Relaxed structures from a DFT study of interstitial H near the interface of amorphous HfO2 on amorphous InGa3Zn2O8

They can include metastable forms and reference structures, such as a clean host or a free molecule. Learned potentials proposed many of the starting structures, and made any amorphous part.

A periodic cell (Ga30HHf40In10O160Zn20, charge -1), relaxed in r2SCAN:
261
Lattice="11 0 0 0 11 0 0 0 25.96" pbc="T T T"
O 6.326 8.372 0
Ga 0.906 4.812 0.23
O 0.668 1.303 0.334
O 4.569 5.71 0.609
Ga 1.863 9.329 0.56
O 4.307 10.971 0.649
O 0.576 8.033 0.816
O 3.496 8.428 0.937
Zn 4.802 1.87 0.985
O 10.311 5.812 0.961
In 9.75 2.423 1.072
O 7.72 9.952 1.316
Zn 7.311 0.841 1.696
O 1.88 5.486 1.699
O 7.237 5.872 1.671
Zn 7.123 7.961 1.776
In 9.82 9.808 1.813
O 1.066 10.362 1.919
Zn 5.781 4.564 2.016
Ga 1.43 1.298 2.099
O 6.301 2.582 2.087
Ga 4.513 9.758 2.09
O 3.193 1.999 2.181
O 0.565 2.994 2.312
Ga 0.571 6.752 2.269
O 9.085 7.777 2.32
O 9.359 0.845 2.46
Ga 8.94 5.605 2.511
O 8.933 3.72 2.552
In 3.512 6.718 2.609
Zn 2.85 3.822 2.795
O 5.263 8.088 2.898
O 5.781 0.046 2.981
O 4.37 4.922 3.232
O 1.746 7.863 3.159
O 3.352 10.155 3.468
Zn 7.582 2.862 3.615
O 10.646 5.774 3.57
Zn 4.059 0.983 3.725
Ga 1.511 9.669 3.725
Ga 0.175 4.004 3.823
O 1.188 0.768 4.047
O 10.352 9.636 3.968
O 8.201 6.056 4.266
Ga 6.808 10.698 4.443
In 10.107 0.8 4.499
O 1.922 4.029 4.511
In 9.158 7.92 4.481
Ga 5.612 7.989 4.718
O 7.238 8.944 4.656
O 8.047 1.03 4.919
O 10.232 2.982 5.04
O 3.278 6.718 5.007
O 6.62 3.562 5.072
O 3.733 1.868 5.339
Ga 7.173 5.215 5.496
O 1.632 9.353 5.587
Ga 2.824 5.073 5.736
O 5.904 6.505 5.674
O 5.934 0.211 5.973
In 1.902 1.209 6.02
Zn 5.052 2.994 6.116
Ga 2.759 8.042 6.129
O 4.588 8.712 6.258
O 10.811 0.313 6.541
O 9.793 7.836 6.462
H 1.573 5.404 6.667
Zn 0.046 9.295 6.71
Ga 7.472 1.143 6.767
Ga 10.423 3.394 6.821
O 4.126 4.523 6.961
Ga 4.744 10.396 7.074
O 1.054 2.649 7.298
O 7.8 5.242 7.261
Zn 5.622 7.165 7.403
O 3.029 10.988 7.414
O 6.294 2.346 7.551
O 9.065 2.284 7.555
O 10.337 5.042 7.592
Ga 9.056 6.615 7.651
O 2.008 7.683 7.798
O 8.309 10.751 7.774
Ga 9.935 0.593 8.219
Zn 0.936 5.957 8.157
O 7.377 7.67 8.231
In 7.687 3.63 8.644
O 5.749 10.413 8.602
O 0.342 9.899 8.684
Ga 7.417 9.444 8.849
Ga 4.193 4.658 8.863
O 4.543 6.683 8.91
Ga 2.193 10.318 8.919
Zn 1.74 2.65 9.02
Zn 5.457 1.534 9.151
O 3.745 2.853 9.194
O 10.181 6.988 9.214
Ga 2.841 7.426 9.489
O 2.361 5.512 9.599
O 6.005 4.626 9.666
O 3.452 9.206 9.679
O 1.946 0.78 9.979
O 9.905 1.048 10.046
O 7.178 2.057 10.048
Ga 10.689 8.73 10.022
O 8.918 9.389 10.134
In 6.319 6.674 10.201
O 8.845 4.193 10.434
O 6.417 8.862 10.495
Ga 9.561 5.9 10.642
O 1.311 7.884 10.62
Ga 4.871 9.926 10.715
O 4.871 0.747 10.802
O 1.115 3.164 10.758
Ga 8.292 0.95 11.002
Zn 0.48 0.486 11.151
In 3.317 2.016 11.205
O 8.154 6.888 11.179
Ga 1.828 4.839 11.385
Zn 7.166 3.499 11.492
O 3.531 4.066 11.672
O 10.968 5.356 11.678
Ga 7.95 8.832 11.688
O 5.071 6.731 11.886
O 0.06 9.65 11.866
In 10.235 3.173 11.986
O 7.688 10.708 12.219
O 4.569 9.439 12.446
O 8.313 2.139 12.484
Ga 4.72 5.099 12.52
Ga 1.127 8.089 12.499
O 10.962 1.338 12.832
O 2.105 6.367 12.816
O 2.798 0.97 12.927
O 6.221 4.149 12.96
Zn 5.706 8.087 13.217
O 1.3 3.77 13.327
O 10.591 7.447 13.414
O 7.608 8.267 13.384
Zn 10.35 10.445 13.468
Zn 3.454 10.264 13.653
O 9.716 4.217 13.796
Hf 0.25 5.553 13.856
Hf 7.406 0.836 14.072
Hf 1.554 1.995 14.086
O 2.113 8.662 14.057
O 4.291 5.27 14.371
Zn 8.933 7.489 14.541
O 5.723 2.046 14.689
Hf 3.176 6.956 14.697
O 8.904 10.699 14.737
Hf 5.736 4.041 15.025
O 4.919 7.966 14.984
O 0.509 10.793 15.056
O 8.469 2.162 15.325
O 6.119 10.64 15.274
O 1.66 5.704 15.352
O 3.033 2.475 15.492
O 3.296 10.612 15.548
O 7.325 5.089 15.573
O 10.072 5.978 15.605
O 0.409 2.197 15.757
Hf 9.132 4.115 15.787
Hf 9.935 0.866 16.101
Hf 4.606 1.019 16.11
O 7.952 7.911 16.157
Hf 1.564 9.484 16.156
Hf 6.167 8.889 16.431
O 2.7 7.694 16.596
O 10.994 8.13 16.703
O 5.412 3.939 17.009
O 10.962 4.136 17.035
Hf 1.832 3.002 17.147
Hf 0.691 6.228 17.07
O 5.48 7.197 17.547
O 10.117 10.402 17.499
O 5.954 1.213 17.61
O 8.441 4.285 17.698
Hf 9.14 8.511 17.744
Hf 6.854 5.645 17.788
O 9.517 1.848 17.88
O 3.498 1.888 17.89
O 4.945 9.719 17.936
O 7.496 9.715 17.909
O 2.142 10.116 17.9
O 2.191 4.84 17.998
Hf 3.689 8.087 18.431
O 1.04 1.793 18.56
O 8.246 6.857 18.668
Hf 5.29 2.854 18.793
Hf 10.058 3.66 18.881
O 10.758 5.776 18.889
O 1.661 7.524 18.976
Hf 6.42 10.953 19.228
Hf 10.087 0.436 19.25
Hf 2.682 0.512 19.322
O 6.066 4.79 19.391
O 10.149 8.451 19.538
O 3.838 6.463 19.67
O 6.931 2.104 19.787
Hf 1.793 5.633 19.912
O 4.639 0.936 19.987
O 3.258 9.427 20.091
O 8.381 10.819 20.123
O 8.851 4.534 20.234
O 0.785 10.803 20.185
O 0.732 3.913 20.303
O 4.199 3.444 20.42
Hf 9.48 6.503 20.431
O 9.851 2.102 20.463
Hf 0.983 8.78 20.515
O 6.162 9.759 20.942
O 2.373 1.628 21.127
Hf 4.76 5.321 21.172
Hf 7.655 3.241 21.285
O 0.426 6.795 21.253
O 8.076 7.694 21.292
Hf 0.563 2.309 21.523
O 2.668 5.576 21.735
Hf 8.132 9.629 21.806
O 6.669 4.891 21.948
Hf 4.384 9.041 21.862
O 10.297 9.469 21.93
Hf 4.227 2.017 21.998
O 5.327 7.184 21.977
O 2.299 8.43 22.148
O 9.168 5.704 22.437
O 6.253 2.127 22.49
O 4.233 10.963 22.507
O 4.278 3.977 22.887
Hf 7.268 6.666 22.92
O 8.722 2.821 22.953
O 0.482 3.489 23.112
Hf 1.647 6.746 23.073
O 0.454 0.927 23.214
O 7.256 8.688 23.491
O 8.703 10.755 23.488
Hf 10.694 10.143 23.744
Hf 9.664 4.406 23.894
O 3.186 1.706 24.006
O 0.333 8.184 23.953
O 4.321 8.916 23.998
Hf 7.126 2.187 24.398
O 5.847 5.982 24.4
O 3.137 6.367 24.368
O 0.351 5.777 24.53
Hf 3.942 10.848 24.545
Hf 1.287 2.186 24.642
O 6.095 0.294 24.672
O 8.543 6.512 24.702
Hf 4.166 4.482 24.794
O 1.958 10.242 24.941
O 8.046 3.908 25.083
Hf 7.524 9.95 25.146
O 5.439 2.978 25.382
Hf 10.228 7.34 25.405
Hf 4.661 7.438 25.365
O 10.697 3.487 25.516
O 2.357 3.814 25.458
O 9.631 9.398 25.509
Zn 7.206 5.49 25.775
O 8.245 1.247 25.856

A periodic cell (Ga30HHf40In10O160Zn20, net moment 1 μB), relaxed in r2SCAN:
261
Lattice="11 0 0 0 11 0 0 0 25.96" pbc="T T T"
O 6.327 8.376 0.008
Ga 0.902 4.812 0.228
O 0.656 1.302 0.337
O 4.567 5.719 0.622
Ga 1.858 9.331 0.561
O 4.315 10.972 0.652
O 0.538 8.065 0.847
O 3.492 8.428 0.933
Zn 4.797 1.874 0.978
O 10.312 5.819 0.967
In 9.749 2.419 1.075
O 7.713 9.951 1.318
Zn 7.3 0.834 1.699
O 1.881 5.487 1.696
O 7.237 5.867 1.667
Zn 7.123 7.954 1.767
In 9.832 9.795 1.807
O 1.084 10.37 1.927
Zn 5.776 4.564 2
Ga 1.431 1.299 2.098
O 6.298 2.583 2.096
Ga 4.515 9.757 2.088
O 3.194 2.002 2.181
O 0.565 2.994 2.317
Ga 0.581 6.751 2.276
O 9.052 7.778 2.324
O 9.351 0.831 2.456
Ga 8.941 5.604 2.511
O 8.93 3.717 2.556
In 3.524 6.715 2.59
Zn 2.84 3.827 2.789
O 5.268 8.087 2.894
O 5.795 0.052 2.983
O 4.374 4.912 3.23
O 1.764 7.86 3.159
O 3.369 10.156 3.479
Zn 7.581 2.861 3.624
O 10.647 5.778 3.572
Zn 4.064 0.99 3.718
Ga 1.525 9.667 3.724
Ga 0.173 4.005 3.827
O 10.355 9.624 3.962
O 1.188 0.765 4.051
O 8.201 6.047 4.269
In 10.105 0.79 4.492
O 1.923 4.029 4.513
In 9.147 7.919 4.484
Ga 6.805 10.694 4.457
Ga 5.605 7.98 4.718
O 7.229 8.94 4.673
O 8.046 1.027 4.921
O 10.232 2.977 5.04
O 3.29 6.718 5.01
O 6.633 3.543 5.105
O 3.736 1.865 5.339
Ga 7.174 5.21 5.501
O 1.639 9.355 5.588
Ga 2.824 5.076 5.736
O 5.899 6.493 5.673
O 5.937 0.215 5.991
In 1.9 1.201 6.015
Zn 5.043 2.992 6.123
Ga 2.764 8.041 6.13
O 4.593 8.711 6.273
O 10.802 0.306 6.54
O 9.794 7.833 6.462
H 1.563 5.411 6.653
Zn 0.046 9.291 6.701
Ga 7.474 1.158 6.766
Ga 10.423 3.387 6.819
O 4.113 4.512 6.973
Ga 4.742 10.398 7.083
O 1.054 2.64 7.298
O 7.798 5.247 7.269
Zn 5.624 7.161 7.401
O 3.029 10.991 7.418
O 6.279 2.346 7.574
O 9.054 2.284 7.552
O 10.337 5.032 7.596
Ga 9.06 6.614 7.651
O 2.012 7.678 7.798
O 8.294 10.758 7.778
Zn 0.939 5.95 8.149
Ga 9.93 0.586 8.214
O 7.376 7.674 8.227
In 7.694 3.639 8.648
O 5.729 10.436 8.639
O 0.342 9.891 8.68
Ga 7.427 9.443 8.847
Ga 4.192 4.656 8.873
O 4.549 6.682 8.914
Ga 2.188 10.309 8.913
Zn 1.747 2.628 9.014
Zn 5.45 1.563 9.172
O 3.768 2.831 9.204
O 10.181 6.979 9.215
Ga 2.845 7.418 9.486
O 2.371 5.498 9.589
O 6.007 4.624 9.672
O 3.45 9.203 9.684
O 1.951 0.768 9.98
O 9.903 1.05 10.037
Ga 10.696 8.716 10.015
O 7.166 2.051 10.053
O 8.928 9.383 10.123
In 6.323 6.673 10.199
O 8.845 4.183 10.434
O 6.43 8.857 10.487
Ga 9.566 5.891 10.644
O 1.317 7.869 10.617
Ga 4.893 9.936 10.657
O 4.874 0.765 10.817
O 1.157 3.151 10.76
Ga 8.299 0.947 11.004
Zn 0.475 0.464 11.139
In 3.286 2.028 11.229
O 8.158 6.883 11.181
Ga 1.84 4.841 11.384
Zn 7.175 3.508 11.503
O 3.551 4.083 11.662
O 10.974 5.333 11.671
Ga 7.969 8.831 11.678
O 5.062 6.763 11.887
O 0.053 9.632 11.86
In 10.249 3.167 11.993
O 7.704 10.698 12.216
O 4.636 9.515 12.433
O 8.308 2.139 12.477
Ga 4.723 5.122 12.529
Ga 1.122 8.075 12.495
O 10.954 1.323 12.811
O 2.107 6.351 12.814
O 2.793 0.951 12.93
O 6.23 4.179 12.956
Zn 5.713 8.109 13.199
O 1.295 3.74 13.329
O 10.59 7.426 13.406
O 7.613 8.26 13.375
Zn 10.351 10.441 13.466
Zn 3.45 10.249 13.65
O 9.714 4.21 13.796
Hf 0.256 5.534 13.86
O 2.125 8.662 14.03
Hf 7.399 0.83 14.078
Hf 1.535 1.959 14.1
O 4.3 5.277 14.378
Zn 8.943 7.473 14.55
O 5.713 2.05 14.679
Hf 3.176 6.956 14.701
O 8.908 10.695 14.733
Hf 5.751 4.045 15.024
O 4.92 7.984 14.955
O 0.532 10.826 15.042
O 8.451 2.156 15.323
O 6.12 10.641 15.269
O 1.664 5.701 15.356
O 3.007 2.451 15.495
O 3.304 10.598 15.547
O 7.341 5.088 15.574
O 10.077 5.969 15.603
O 0.367 2.227 15.75
Hf 9.144 4.101 15.796
Hf 9.926 0.868 16.102
Hf 4.599 1.023 16.107
O 7.953 7.914 16.151
Hf 1.56 9.494 16.163
Hf 6.168 8.892 16.433
O 2.702 7.708 16.588
O 10.993 8.13 16.691
O 5.412 3.939 17.003
O 10.964 4.145 17.05
Hf 1.823 3.008 17.149
Hf 0.691 6.23 17.075
O 5.476 7.194 17.524
O 10.136 10.402 17.491
O 5.945 1.213 17.605
O 8.442 4.285 17.7
Hf 9.141 8.515 17.741
Hf 6.859 5.646 17.785
O 9.508 1.849 17.877
O 3.494 1.896 17.891
O 4.95 9.714 17.941
O 7.501 9.725 17.896
O 2.139 10.124 17.898
O 2.193 4.843 18
Hf 3.689 8.086 18.431
O 1.032 1.796 18.555
O 8.245 6.863 18.665
Hf 5.286 2.857 18.79
Hf 10.056 3.662 18.889
O 10.757 5.781 18.895
O 1.66 7.525 18.97
Hf 10.086 0.437 19.246
Hf 6.417 10.956 19.225
Hf 2.681 0.518 19.324
O 6.065 4.792 19.388
O 10.15 8.457 19.535
O 3.841 6.469 19.669
O 6.927 2.104 19.785
Hf 1.792 5.634 19.914
O 4.636 0.939 19.987
O 3.254 9.429 20.087
O 8.381 10.818 20.119
O 8.849 4.539 20.239
O 0.782 10.807 20.185
O 0.731 3.914 20.307
O 4.199 3.447 20.421
Hf 9.48 6.508 20.432
O 9.849 2.102 20.461
Hf 0.984 8.784 20.512
O 6.16 9.762 20.938
O 2.371 1.632 21.125
Hf 4.76 5.324 21.17
Hf 7.65 3.243 21.282
O 0.426 6.8 21.255
O 8.074 7.697 21.293
Hf 0.559 2.307 21.524
O 2.67 5.583 21.735
Hf 8.129 9.633 21.802
O 6.667 4.894 21.95
Hf 4.383 9.044 21.859
O 10.295 9.468 21.933
Hf 4.224 2.019 21.996
O 5.325 7.186 21.981
O 2.298 8.435 22.148
O 9.167 5.709 22.443
O 6.248 2.133 22.493
O 4.23 10.965 22.507
O 8.719 2.82 22.95
O 4.274 3.978 22.888
Hf 7.265 6.669 22.919
O 0.48 3.487 23.116
Hf 1.646 6.752 23.072
O 0.453 0.928 23.215
O 7.247 8.694 23.49
O 8.698 10.762 23.487
Hf 10.692 10.145 23.743
Hf 9.666 4.401 23.887
O 3.184 1.709 24.009
O 0.341 8.189 23.966
O 4.322 8.919 24
Hf 7.12 2.189 24.393
O 5.843 5.982 24.406
O 3.134 6.368 24.375
O 0.349 5.78 24.533
Hf 3.94 10.851 24.544
Hf 1.284 2.184 24.645
O 6.092 0.299 24.669
O 8.536 6.528 24.708
Hf 4.16 4.482 24.79
O 1.957 10.249 24.946
O 8.049 3.906 25.081
Hf 7.522 9.953 25.133
O 5.439 2.986 25.387
Hf 10.225 7.339 25.405
Hf 4.658 7.441 25.358
O 10.693 3.488 25.52
O 2.354 3.813 25.462
O 9.621 9.402 25.508
Zn 7.209 5.487 25.769
O 8.227 1.244 25.875

A periodic cell (Ga30HHf40In10O160Zn20, charge -1), relaxed in r2SCAN:
261
Lattice="11 0 0 0 11 0 0 0 25.96" pbc="T T T"
Ga 0.837 4.885 0.155
O 0.59 1.311 0.304
Ga 1.833 9.346 0.532
O 4.31 10.992 0.632
O 4.526 5.769 0.675
O 0.583 8.02 0.791
O 10.248 5.849 0.931
O 3.483 8.468 0.914
Zn 4.782 1.895 0.985
In 9.684 2.486 1.06
O 7.66 10.02 1.293
O 1.824 5.559 1.613
Zn 7.288 0.901 1.725
O 7.16 5.879 1.667
Zn 7.05 8.023 1.791
In 9.754 9.868 1.799
O 1.008 10.356 1.883
Zn 5.733 4.562 2.02
Ga 1.361 1.279 2.064
O 3.114 2.021 2.088
O 6.27 2.638 2.131
Ga 4.51 9.799 2.106
O 0.522 3.032 2.262
Ga 0.531 6.798 2.273
O 9.005 7.833 2.275
O 9.324 0.905 2.449
In 3.523 6.787 2.447
Zn 2.508 3.839 2.485
Ga 8.851 5.699 2.506
O 8.95 3.793 2.642
O 5.284 8.109 2.902
O 5.735 0.101 2.971
O 4.18 4.799 3.185
O 1.741 7.861 3.193
O 3.296 10.233 3.424
O 10.526 5.88 3.546
Zn 4.017 1.075 3.672
Zn 7.524 2.944 3.704
Ga 10.973 4.062 3.744
Ga 1.469 9.709 3.695
O 10.317 9.683 3.947
O 1.157 0.789 4.013
O 8.047 6.18 4.25
O 1.742 4.266 4.352
Ga 6.732 10.726 4.447
In 10.066 0.829 4.502
In 9.098 7.995 4.465
O 7.18 8.984 4.708
O 3.626 6.774 4.788
Ga 5.588 7.915 4.798
O 7.981 1.1 4.907
Ga 3.36 4.872 4.878
O 10.214 2.971 5.019
O 6.526 3.772 5.115
O 3.678 2.149 5.183
O 1.588 9.325 5.559
Ga 7.305 5.313 5.663
O 5.832 0.32 5.949
Ga 2.764 8.015 5.874
In 1.951 1.268 5.975
O 6.097 6.663 6.094
O 4.486 8.804 6.085
Zn 5.042 2.992 6.213
O 9.823 7.898 6.416
O 10.86 0.416 6.579
Ga 7.396 1.145 6.743
O 3.753 4.602 6.676
Zn 10.996 9.405 6.66
Ga 10.545 3.405 6.763
Ga 4.733 10.341 7.045
O 0.024 5.144 7.088
Zn 4.564 6.341 7.188
O 1.263 2.815 7.283
O 8.297 5.192 7.262
O 3.055 0.054 7.379
H 6.948 7.502 7.404
Ga 9.731 6.419 7.482
O 2.501 7.087 7.485
O 6.341 2.431 7.565
O 9.214 2.411 7.622
Zn 1.898 5.06 7.576
O 8.314 10.836 7.76
Ga 9.918 0.717 8.221
O 7.345 7.728 8.273
O 0.481 9.692 8.601
O 5.765 10.445 8.553
In 7.779 3.625 8.688
Ga 7.429 9.513 8.849
Ga 2.249 10.258 8.848
Zn 1.8 2.49 9.047
O 4.559 6.421 9.12
Zn 5.523 1.45 9.169
O 3.859 2.781 9.205
O 10.219 6.89 9.208
Ga 2.765 7.255 9.415
O 3.499 9.047 9.487
O 2.36 5.333 9.623
Ga 4.268 4.541 9.656
O 6.208 4.561 9.908
Ga 10.715 8.623 9.936
O 1.996 0.661 9.985
O 7.233 1.982 10.03
O 9.961 1.028 10.08
In 6.436 6.727 10.106
O 8.969 9.372 10.091
O 8.968 4.123 10.452
O 6.467 8.897 10.499
Ga 9.629 5.856 10.642
O 1.347 7.82 10.588
Ga 4.823 9.808 10.674
O 4.891 0.63 10.819
O 1.299 3.028 10.833
Ga 8.325 0.902 11.02
Zn 0.51 0.381 11.152
In 3.349 1.909 11.228
O 8.24 6.881 11.174
Zn 7.206 3.489 11.499
O 3.753 4.135 11.524
Ga 1.866 4.764 11.454
O 0.015 5.254 11.701
Ga 8.026 8.806 11.682
O 5.258 6.714 11.878
O 0.092 9.585 11.884
In 10.27 3.095 11.967
O 7.77 10.666 12.255
O 4.434 9.284 12.38
O 8.329 2.108 12.496
Ga 1.16 8.046 12.48
Ga 4.886 5.135 12.578
O 0.049 1.305 12.841
O 2.158 6.345 12.811
O 2.908 0.961 13.004
O 6.299 4.083 13.045
Zn 5.747 8.102 13.198
O 1.492 3.786 13.305
O 10.624 7.376 13.394
O 7.648 8.257 13.384
Zn 10.385 10.408 13.479
Zn 3.481 10.198 13.663
O 9.85 4.097 13.842
Hf 0.294 5.511 13.861
Hf 7.447 0.82 14.088
Hf 1.621 2.003 14.086
O 2.104 8.617 14.085
O 4.311 5.241 14.369
Zn 8.963 7.465 14.531
O 5.756 2.01 14.735
Hf 3.198 6.939 14.703
O 8.939 10.687 14.758
O 4.943 7.948 14.969
Hf 5.731 3.994 15.069
O 0.526 10.76 15.073
O 8.503 2.144 15.341
O 6.136 10.604 15.262
O 1.688 5.675 15.364
O 3.098 2.472 15.509
O 3.312 10.569 15.547
O 7.327 5.056 15.596
O 10.083 5.957 15.591
O 0.483 2.171 15.76
Hf 9.139 4.103 15.796
Hf 9.98 0.857 16.104
Hf 4.623 0.968 16.124
O 7.975 7.894 16.153
Hf 1.577 9.456 16.159
Hf 6.189 8.863 16.423
O 2.721 7.669 16.607
O 0.004 8.107 16.708
O 10.973 4.118 17.035
O 5.418 3.962 17.061
Hf 0.697 6.206 17.068
Hf 1.863 2.996 17.154
O 10.128 10.392 17.505
O 5.97 1.213 17.614
O 5.498 7.188 17.556
O 8.457 4.276 17.715
Hf 9.149 8.504 17.74
Hf 6.86 5.623 17.808
O 9.545 1.842 17.879
O 3.513 1.871 17.895
O 4.953 9.723 17.913
O 7.503 9.701 17.907
O 2.158 10.101 17.904
O 2.197 4.838 18.006
Hf 3.701 8.088 18.43
O 1.062 1.795 18.564
O 8.252 6.853 18.674
Hf 5.29 2.843 18.812
Hf 10.075 3.656 18.887
O 10.766 5.777 18.89
O 1.673 7.529 18.987
Hf 6.426 10.948 19.219
Hf 10.09 0.43 19.253
Hf 2.687 0.508 19.321
O 6.108 4.764 19.439
O 10.15 8.453 19.541
O 3.851 6.454 19.661
O 6.936 2.099 19.79
Hf 1.796 5.64 19.914
O 4.643 0.945 19.989
O 3.275 9.429 20.089
O 8.378 10.821 20.113
O 8.872 4.536 20.249
O 0.791 10.801 20.179
O 0.742 3.921 20.307
O 4.187 3.46 20.425
Hf 9.475 6.516 20.43
O 9.868 2.097 20.456
Hf 0.981 8.787 20.509
O 6.154 9.771 20.937
O 2.369 1.628 21.121
Hf 4.746 5.338 21.183
Hf 7.615 3.285 21.266
O 0.419 6.806 21.258
O 8.067 7.715 21.291
Hf 0.564 2.316 21.52
O 2.665 5.612 21.741
Hf 8.127 9.651 21.806
Hf 4.382 9.071 21.859
O 10.285 9.495 21.929
Hf 4.208 2.031 22
O 6.645 4.923 21.98
O 5.304 7.205 21.989
O 2.285 8.462 22.149
O 9.143 5.74 22.432
O 6.223 2.164 22.48
O 4.22 10.988 22.506
O 8.686 2.852 22.93
O 4.244 3.996 22.897
Hf 7.25 6.704 22.918
O 0.458 3.508 23.105
Hf 1.628 6.785 23.071
O 0.445 0.952 23.206
O 7.22 8.728 23.477
O 8.691 10.783 23.485
Hf 10.68 10.174 23.744
Hf 9.635 4.423 23.864
O 3.161 1.738 24.009
O 0.314 8.219 23.96
O 4.295 8.949 23.997
Hf 7.093 2.23 24.387
O 5.802 5.989 24.423
O 3.107 6.39 24.384
O 0.299 5.815 24.488
Hf 3.918 10.885 24.547
O 6.07 0.338 24.643
Hf 1.252 2.213 24.643
O 8.497 6.558 24.689
Hf 4.133 4.51 24.786
O 1.933 10.275 24.926
O 8.031 3.941 25.077
Hf 7.494 9.999 25.137
Hf 4.657 7.481 25.335
O 5.418 3.028 25.396
Hf 10.18 7.384 25.404
O 10.66 3.517 25.496
O 2.317 3.851 25.463
O 9.603 9.431 25.508
O 8.203 1.298 25.845
Zn 7.192 5.519 25.773
O 6.32 8.393 25.932
